Relaxed structures from a DFT study of SiMe2(NMe2)2 adsorbed on Si0.5Ge0.5(100)-(2×1), with one Cl on each dimer atom

They can include metastable forms and reference structures, such as a clean host or a free molecule. Learned potentials proposed many of the starting structures, and made any amorphous part.

A slab (C6Cl8Ge28H34N2Si29), relaxed in r2SCAN+rVV10 with the first 32 atoms held:
107
Lattice="11.0667 0 0 0 11.0667 0 0 0 32" pbc="T T F"
H 3.596 0.844 5.008
H 9.13 0.837 5.006
H 4.705 1.918 5.013
H 10.255 1.961 5.027
H 0.814 3.579 5.035
H 6.37 3.603 5.013
H 1.926 4.693 5.019
H 7.489 4.716 5.039
H 9.122 6.337 5.039
H 3.593 6.367 5
H 4.722 7.495 5.027
H 10.248 7.492 5.04
H 0.82 9.111 5.042
H 6.348 9.117 5.04
H 1.931 10.231 5.012
H 7.464 10.232 5.009
Ge 2.767 0 5.954
Ge 8.3 0 5.954
Si 0 2.767 5.954
Ge 5.533 2.767 5.954
Ge 2.767 5.533 5.954
Si 8.3 5.533 5.954
Si 0 8.3 5.954
Si 5.533 8.3 5.954
Si 1.383 1.383 7.337
Ge 6.917 1.383 7.337
Si 4.15 4.15 7.337
Ge 9.683 4.15 7.337
Si 1.383 6.917 7.337
Si 6.917 6.917 7.337
Ge 4.15 9.683 7.337
Ge 9.683 9.683 7.337
Si 2.725 2.804 8.667
Si 0.047 5.513 8.696
Ge 5.537 5.532 8.717
Ge 2.752 8.281 8.735
Si 8.259 8.3 8.682
Si 5.546 11.048 8.709
Ge 0.002 0.044 8.758
Ge 8.332 2.743 8.779
Ge 4.114 1.382 9.986
Ge 9.66 6.895 9.987
Si 1.365 4.124 10.12
Si 6.938 4.163 10.061
Si 1.4 9.702 10.06
Si 9.716 1.402 10.216
Ge 4.162 6.922 10.207
Ge 6.905 9.665 10.154
Ge 5.537 2.773 11.365
Si 8.282 5.538 11.375
Ge 11.054 8.319 11.364
Si 2.77 11.057 11.376
Si 0.035 2.766 11.568
Ge 2.727 5.49 11.588
Si 5.537 8.307 11.625
Ge 8.338 11.062 11.611
Si 1.433 1.295 12.827
Si 6.966 6.845 12.841
Si 4.107 9.768 12.845
Ge 6.833 1.415 12.924
Ge 4.217 4.097 12.929
Ge 9.655 4.229 12.869
Ge 1.294 6.96 12.918
Si 9.773 9.629 12.89
Si 5.017 0.445 14.128
Ge 3.272 2.181 14.11
Ge 7.755 3.328 14.13
Si 6.033 5.096 14.119
Ge 8.807 7.782 14.079
Ge 2.252 8.876 14.085
Si 0.483 10.6 14.075
Si 10.545 6.043 14.152
Cl 0.007 0.023 16.005
Cl 5.551 5.626 16.037
Cl 5.51 11.008 16.048
Cl 2.728 2.69 16.141
Cl 10.996 5.569 16.091
Cl 8.225 8.322 16.093
Cl 2.763 8.402 16.136
Cl 8.247 2.848 16.179
H 8.51 0.036 17.518
H 10.796 2.971 17.521
H 0.726 1.661 18.169
H 0.547 8.98 18.28
C 0.159 2.548 18.441
H 9.862 9.148 18.382
C 8.208 0.117 18.565
H 7.422 0.876 18.619
H 0.862 3.292 18.843
C 10.788 9.267 18.943
H 7.759 10.232 18.863
H 8.978 3.908 19.076
N 10.219 2.222 19.427
H 1.987 10.643 19.404
N 10.949 10.634 19.391
Si 9.617 0.625 19.688
H 10.777 8.552 19.78
C 9.508 3.393 19.893
C 1.143 10.838 20.079
H 10.201 4.119 20.338
H 1.222 0.8 20.432
H 8.773 3.127 20.653
H 1.253 10.169 20.946
C 8.977 0.542 21.448
H 8.059 1.113 21.599
H 8.749 10.568 21.697
H 9.718 0.901 22.165

A slab (C6Cl8Ge28H34N2Si29), relaxed in r2SCAN+rVV10 with the first 32 atoms held:
107
Lattice="11.0667 0 0 0 11.0667 0 0 0 32" pbc="T T F"
H 3.596 0.844 5.008
H 9.13 0.837 5.006
H 4.705 1.918 5.013
H 10.255 1.961 5.027
H 0.814 3.579 5.035
H 6.37 3.603 5.013
H 1.926 4.693 5.019
H 7.489 4.716 5.039
H 9.122 6.337 5.039
H 3.593 6.367 5
H 4.722 7.495 5.027
H 10.248 7.492 5.04
H 0.82 9.111 5.042
H 6.348 9.117 5.04
H 1.931 10.231 5.012
H 7.464 10.232 5.009
Ge 2.767 0 5.954
Ge 8.3 0 5.954
Si 0 2.767 5.954
Ge 5.533 2.767 5.954
Ge 2.767 5.533 5.954
Si 8.3 5.533 5.954
Si 0 8.3 5.954
Si 5.533 8.3 5.954
Si 1.383 1.383 7.337
Ge 6.917 1.383 7.337
Si 4.15 4.15 7.337
Ge 9.683 4.15 7.337
Si 1.383 6.917 7.337
Si 6.917 6.917 7.337
Ge 4.15 9.683 7.337
Ge 9.683 9.683 7.337
Si 2.725 2.805 8.667
Si 0.047 5.514 8.697
Ge 5.537 5.532 8.717
Ge 2.753 8.28 8.736
Si 8.259 8.301 8.681
Si 5.546 11.048 8.709
Ge 0.002 0.043 8.757
Ge 8.331 2.743 8.78
Ge 4.114 1.384 9.986
Ge 9.66 6.897 9.987
Si 1.366 4.127 10.12
Si 6.936 4.163 10.063
Si 1.4 9.701 10.06
Si 9.716 1.4 10.215
Ge 4.163 6.92 10.209
Ge 6.904 9.664 10.155
Ge 5.535 2.776 11.37
Si 8.28 5.54 11.375
Ge 11.055 8.319 11.366
Si 2.77 11.057 11.374
Si 0.035 2.767 11.565
Ge 2.729 5.489 11.592
Si 5.539 8.304 11.627
Ge 8.338 11.06 11.61
Si 1.434 1.297 12.823
Si 6.971 6.846 12.847
Si 4.104 9.766 12.841
Ge 6.836 1.415 12.923
Ge 4.216 4.096 12.942
Ge 9.655 4.228 12.862
Ge 1.297 6.964 12.92
Si 9.771 9.628 12.892
Si 5.021 0.439 14.12
Ge 3.274 2.17 14.115
Ge 7.761 3.324 14.132
Si 6.04 5.094 14.124
Si 10.549 6.036 14.146
Ge 8.815 7.78 14.088
Ge 2.248 8.885 14.088
Si 0.48 10.607 14.072
Cl 11.053 0.057 15.994
Cl 5.564 5.63 16.042
Cl 5.515 10.988 16.039
Cl 11.008 5.534 16.076
Cl 8.255 8.312 16.108
Cl 2.734 8.441 16.147
Cl 2.736 2.63 16.16
Cl 8.265 2.845 16.181
H 2.955 5.317 17.32
H 5.339 8.305 17.56
H 2.033 6.6 18.116
C 2.594 5.684 18.291
H 6.453 7.378 18.56
C 5.653 8.123 18.589
H 3.961 10.138 18.589
H 2.207 10.302 18.574
H 4.817 4.22 18.694
H 1.902 4.925 18.685
H 6.09 9.046 18.982
N 3.668 5.92 19.229
C 3.06 9.964 19.175
N 2.921 8.56 19.505
C 4.372 4.704 19.576
H 0.818 8.531 19.598
Si 4.261 7.482 19.662
H 3.693 3.974 20.037
H 3.103 10.601 20.072
C 1.69 8.286 20.22
H 5.175 4.905 20.287
H 1.63 7.23 20.485
H 1.609 8.876 21.145
C 4.919 7.372 21.414
H 5.839 6.787 21.492
H 5.151 8.377 21.776
H 4.186 6.933 22.094

A slab (C6Cl8Ge28H34N2Si29), relaxed in r2SCAN+rVV10 with the first 32 atoms held:
107
Lattice="11.0667 0 0 0 11.0667 0 0 0 32" pbc="T T F"
H 3.596 0.844 5.008
H 9.13 0.837 5.006
H 4.705 1.918 5.013
H 10.255 1.961 5.027
H 0.814 3.579 5.035
H 6.37 3.603 5.013
H 1.926 4.693 5.019
H 7.489 4.716 5.039
H 9.122 6.337 5.039
H 3.593 6.367 5
H 4.722 7.495 5.027
H 10.248 7.492 5.04
H 0.82 9.111 5.042
H 6.348 9.117 5.04
H 1.931 10.231 5.012
H 7.464 10.232 5.009
Ge 2.767 0 5.954
Ge 8.3 0 5.954
Si 0 2.767 5.954
Ge 5.533 2.767 5.954
Ge 2.767 5.533 5.954
Si 8.3 5.533 5.954
Si 0 8.3 5.954
Si 5.533 8.3 5.954
Si 1.383 1.383 7.337
Ge 6.917 1.383 7.337
Si 4.15 4.15 7.337
Ge 9.683 4.15 7.337
Si 1.383 6.917 7.337
Si 6.917 6.917 7.337
Ge 4.15 9.683 7.337
Ge 9.683 9.683 7.337
Si 2.725 2.805 8.668
Si 0.046 5.514 8.696
Ge 5.536 5.534 8.718
Ge 2.751 8.283 8.735
Si 8.258 8.301 8.682
Si 5.546 11.048 8.709
Ge 0.001 0.044 8.758
Ge 8.331 2.743 8.777
Ge 4.114 1.382 9.986
Ge 9.661 6.898 9.987
Si 1.365 4.127 10.119
Si 6.939 4.164 10.058
Si 1.401 9.703 10.062
Si 9.713 1.403 10.216
Ge 4.162 6.927 10.208
Ge 6.904 9.666 10.156
Ge 5.541 2.774 11.363
Si 8.281 5.54 11.372
Ge 11.053 8.322 11.367
Si 2.769 11.059 11.378
Si 0.033 2.77 11.564
Ge 2.726 5.497 11.587
Si 5.535 8.311 11.63
Ge 8.335 11.063 11.612
Si 1.429 1.299 12.821
Si 6.967 6.846 12.84
Ge 6.831 1.417 12.929
Ge 4.223 4.104 12.92
Ge 9.655 4.233 12.864
Ge 1.294 6.966 12.923
Si 9.772 9.633 12.891
Si 4.103 9.772 12.854
Si 5.007 0.458 14.134
Ge 3.263 2.198 14.096
Ge 7.763 3.327 14.131
Si 6.038 5.095 14.121
Ge 8.806 7.784 14.077
Ge 2.241 8.887 14.093
Si 0.474 10.615 14.08
Si 10.544 6.044 14.154
Cl 0.005 0.044 16.012
Cl 5.548 5.627 16.037
Cl 2.696 2.761 16.11
Cl 10.989 5.572 16.094
Cl 8.216 8.323 16.089
Cl 2.739 8.412 16.148
Cl 5.483 11.035 16.065
Cl 8.294 2.832 16.171
H 8.803 10.71 17.773
H 2.123 0.725 17.956
H 10.513 8.734 17.991
H 0.295 2.361 18.24
H 7.806 0.921 18.479
H 7.263 10.303 18.552
C 8.151 10.951 18.614
H 1.985 10.212 18.722
C 1.779 0.207 18.857
N 0.361 0.432 19.07
H 0.737 8.331 19.12
C 10.768 8.674 19.052
C 0.039 1.841 19.173
H 10.038 1.97 19.352
H 10.139 7.903 19.503
H 2.39 0.573 19.698
Si 10.492 10.305 19.921
N 8.842 10.78 19.872
H 0.589 2.341 19.986
C 8.032 0.087 21.008
H 7.737 1.147 20.962
H 7.106 10.563 21.046
H 1.003 9.853 21.744
C 11.018 10.149 21.71
H 8.567 10.994 21.942
H 10.93 0.025 22.255
H 10.449 9.389 22.251

A slab (C6Cl8Ge28H34N2Si29), relaxed in r2SCAN+rVV10 with the first 32 atoms held:
107
Lattice="11.0667 0 0 0 11.0667 0 0 0 32" pbc="T T F"
H 3.596 0.844 5.008
H 9.13 0.837 5.006
H 4.705 1.918 5.013
H 10.255 1.961 5.027
H 0.814 3.579 5.035
H 6.37 3.603 5.013
H 1.926 4.693 5.019
H 7.489 4.716 5.039
H 9.122 6.337 5.039
H 3.593 6.367 5
H 4.722 7.495 5.027
H 10.248 7.492 5.04
H 0.82 9.111 5.042
H 6.348 9.117 5.04
H 1.931 10.231 5.012
H 7.464 10.232 5.009
Ge 2.767 0 5.954
Ge 8.3 0 5.954
Si 0 2.767 5.954
Ge 5.533 2.767 5.954
Ge 2.767 5.533 5.954
Si 8.3 5.533 5.954
Si 0 8.3 5.954
Si 5.533 8.3 5.954
Si 1.383 1.383 7.337
Ge 6.917 1.383 7.337
Si 4.15 4.15 7.337
Ge 9.683 4.15 7.337
Si 1.383 6.917 7.337
Si 6.917 6.917 7.337
Ge 4.15 9.683 7.337
Ge 9.683 9.683 7.337
Si 2.725 2.803 8.668
Si 0.047 5.513 8.698
Ge 5.537 5.533 8.716
Ge 2.752 8.281 8.736
Si 8.257 8.302 8.68
Si 5.545 11.049 8.711
Ge 0.002 0.044 8.756
Ge 8.331 2.743 8.78
Ge 4.113 1.383 9.99
Ge 9.658 6.898 9.984
Si 1.366 4.123 10.12
Si 6.936 4.164 10.06
Si 1.401 9.703 10.06
Si 9.715 1.4 10.215
Ge 4.163 6.923 10.208
Ge 6.905 9.665 10.157
Ge 5.537 2.778 11.369
Si 8.28 5.541 11.372
Ge 11.05 8.324 11.361
Si 2.769 11.056 11.381
Si 0.035 2.764 11.567
Ge 2.73 5.489 11.587
Si 5.537 8.306 11.629
Ge 8.338 11.062 11.613
Si 1.433 1.295 12.832
Si 6.968 6.844 12.844
Si 4.108 9.768 12.85
Ge 6.831 1.414 12.923
Ge 4.218 4.101 12.938
Ge 9.653 4.229 12.858
Ge 1.29 6.96 12.906
Si 9.773 9.63 12.897
Si 5.019 0.444 14.134
Ge 3.274 2.179 14.112
Ge 7.761 3.325 14.125
Si 6.039 5.096 14.128
Si 10.548 6.036 14.144
Ge 8.811 7.778 14.082
Ge 2.249 8.868 14.079
Si 0.485 10.6 14.086
Cl 0.002 0.039 16.014
Cl 5.573 5.633 16.049
Cl 2.734 2.675 16.149
Cl 11.012 5.54 16.074
Cl 2.751 8.332 16.116
Cl 8.236 8.328 16.097
Cl 5.496 11.045 16.07
Cl 8.287 2.844 16.17
H 7.973 0.304 17.745
H 5.104 8.551 17.848
H 3.425 10.417 17.989
H 6.271 2.053 18.305
H 7.88 9.819 18.58
C 7.707 10.889 18.695
H 2.815 0.822 18.751
H 6.46 7.973 18.809
C 5.45 8.386 18.871
C 2.961 10.807 18.895
N 6.324 0.084 19.04
H 1.967 10.349 18.985
C 6.066 1.498 19.229
H 4.813 7.623 19.324
H 8.404 0.198 19.46
H 5.02 1.658 19.494
Si 5.388 9.953 19.888
H 6.693 1.937 20.021
N 3.776 10.52 20.058
H 3.11 1.081 21.241
C 3.206 11.05 21.275
H 2.2 10.643 21.442
H 7.094 9.192 21.483
C 6.088 9.608 21.589
H 5.492 8.881 22.146
H 3.818 10.793 22.138
H 6.176 10.512 22.195
